Relaxed crystal structures

Ba3MnS5 (P63/m), relaxed in r2SCAN:
{"group": "P6_3/m", "cell": {"a": 9.466, "c": 5.974}, "sites": [["Mn", "2b", 0, 0, 0], ["S", "6h", 0.2293, -0.0053, 0.25], ["Ba", "6h", 0.6412, 0.0123, 0.25], ["S", "4f", "1/3", "2/3", 0.0734]]}

Sr3MnS5 (P63/m), relaxed in r2SCAN:
{"group": "P6_3/m", "cell": {"a": 9.03, "c": 5.807}, "sites": [["Mn", "2b", 0, 0, 0], ["S", "6h", 0.2431, -0.0008, 0.25], ["Sr", "6h", 0.639, 0.0066, 0.25], ["S", "4f", "1/3", "2/3", 0.0676]]}

Cs4MnS4 (P2/m), relaxed in r2SCAN:
{"group": "P2/m", "cell": {"a": 10.708, "b": 6.182, "c": 11.477, "beta": 118.8}, "sites": [["Mn", "2i", 0, 0.247, 0], ["S", "2m", 0.1905, 0, 1.0362], ["S", "2n", 0.0696, 0.5, 0.1845], ["Cs", "2n", 0.2661, 0.5, 0.9142], ["Cs", "2m", 0.0656, 0, 0.3255], ["Cs", "1d", 0.5, 0, 0], ["Cs", "1f", 0, 0.5, 0.5], ["Cs", "2n", 0.4228, 0.5, 0.2973], ["S", "4o", 0.2893, 0.1708, 0.6739]]}

Cs4MnS4 (P-1), relaxed in r2SCAN:
{"group": "P-1", "cell": {"a": 6.429, "b": 10.547, "c": 10.665, "alpha": 63.91, "beta": 89.55, "gamma": 87}, "sites": [["Cs", "1a", 0, 0, 0], ["Cs", "1h", 0.5, 0.5, 0.5], ["Cs", "2i", 0.0034, 0.2846, 0.5504], ["Cs", "2i", 0.2784, 0.6086, 0.8561], ["Cs", "2i", 0.4861, 0.029, 0.179], ["Mn", "2i", 0.2508, 0.0009, 0.4982], ["S", "2i", 0.0074, 0.9357, 0.6897], ["S", "2i", 0.3063, 0.2912, 0.8287], ["S", "2i", 0.3672, 0.7, 0.1521], ["S", "2i", 0.489, 0.1871, 0.4603]]}

Cs4MnS5 (P-1), relaxed in r2SCAN:
{"group": "P-1", "cell": {"a": 6.434, "b": 10.772, "c": 10.558, "alpha": 67.6, "beta": 88.92, "gamma": 90.26}, "sites": [["Cs", "1a", 0, 0, 0], ["Cs", "1h", 0.5, 0.5, 0.5], ["Cs", "2i", 0.0102, 0.28, 0.556], ["Cs", "2i", 0.2598, 0.61, 0.8546], ["Cs", "2i", 0.4932, 0.0416, 0.1885], ["Mn", "2i", 0.2483, 0.0024, 0.4986], ["S", "2i", 0.0001, 0.9393, 0.6885], ["S", "2i", 0.5088, 0.1772, 0.4723], ["S", "2i", 0.351, 0.2784, 0.8506], ["S", "2i", 0.6745, 0.2732, 0.8471], ["S", "2i", 0.7978, 0.4657, 0.7828]]}

Rb2MnS2 (Ibam), relaxed in r2SCAN:
{"group": "Ibam", "cell": {"a": 7.141, "b": 13.231, "c": 6.23}, "sites": [["Mn", "4a", 0, 0, 0.25], ["S", "8j", 0.1842, 0.0989, 0], ["Rb", "8j", 0.1575, 0.3518, 0]]}

MnSb2S4 (C2/m), relaxed in r2SCAN:
{"group": "C2/m", "cell": {"a": 12.669, "b": 3.804, "c": 15.61, "beta": 113.29}, "sites": [["Mn", "2a", 0, 0, 0], ["Mn", "2c", 0, 0, 0.5], ["Sb", "4i", 0.2352, 0, 0.376], ["Sb", "4i", 0.356, 0, 0.1259], ["S", "4i", 0.3463, 0, 0.965], ["S", "4i", 0.0054, 0, 0.1633], ["S", "4i", 0.3843, 0, 0.5365], ["S", "4i", 0.8428, 0, 0.333]]}

Cs8Mn2S9 (P1), relaxed in r2SCAN:
{"group": "P1", "cell": {"a": 6.421, "b": 10.658, "c": 10.596, "alpha": 66.11, "beta": 89.42, "gamma": 88.91}, "sites": [["Cs", "1a", 0, 0, 0], ["Cs", "1a", 0.4765, 0.5257, 0.4895], ["Cs", "1a", -0.014, 0.3047, 0.5555], ["Cs", "1a", 0.9726, 0.7434, 0.443], ["Cs", "1a", 0.2328, 0.6293, 0.8428], ["Cs", "1a", 0.6874, 0.4041, 0.1339], ["Cs", "1a", 0.4816, 0.0321, 0.1813], ["Cs", "1a", 0.5024, 0.9645, 0.8138], ["Mn", "1a", 0.2332, 0.0304, 0.488], ["Mn", "1a", 0.7338, 1.0265, 0.4916], ["S", "1a", -0.0115, 0.9623, 0.6792], ["S", "1a", 0.9794, 0.0882, 0.301], ["S", "1a", 0.4831, 0.2077, 0.4646], ["S", "1a", 0.4817, 0.8453, 0.5269], ["S", "1a", 0.335, 0.2948, 0.8462], ["S", "1a", 0.6591, 0.287, 0.8443], ["S", "1a", 0.7757, 0.4836, 0.7751], ["S", "1a", 0.671, 0.7243, 0.161], ["S", "1a", 0.3429, 0.7154, 0.1462]]}
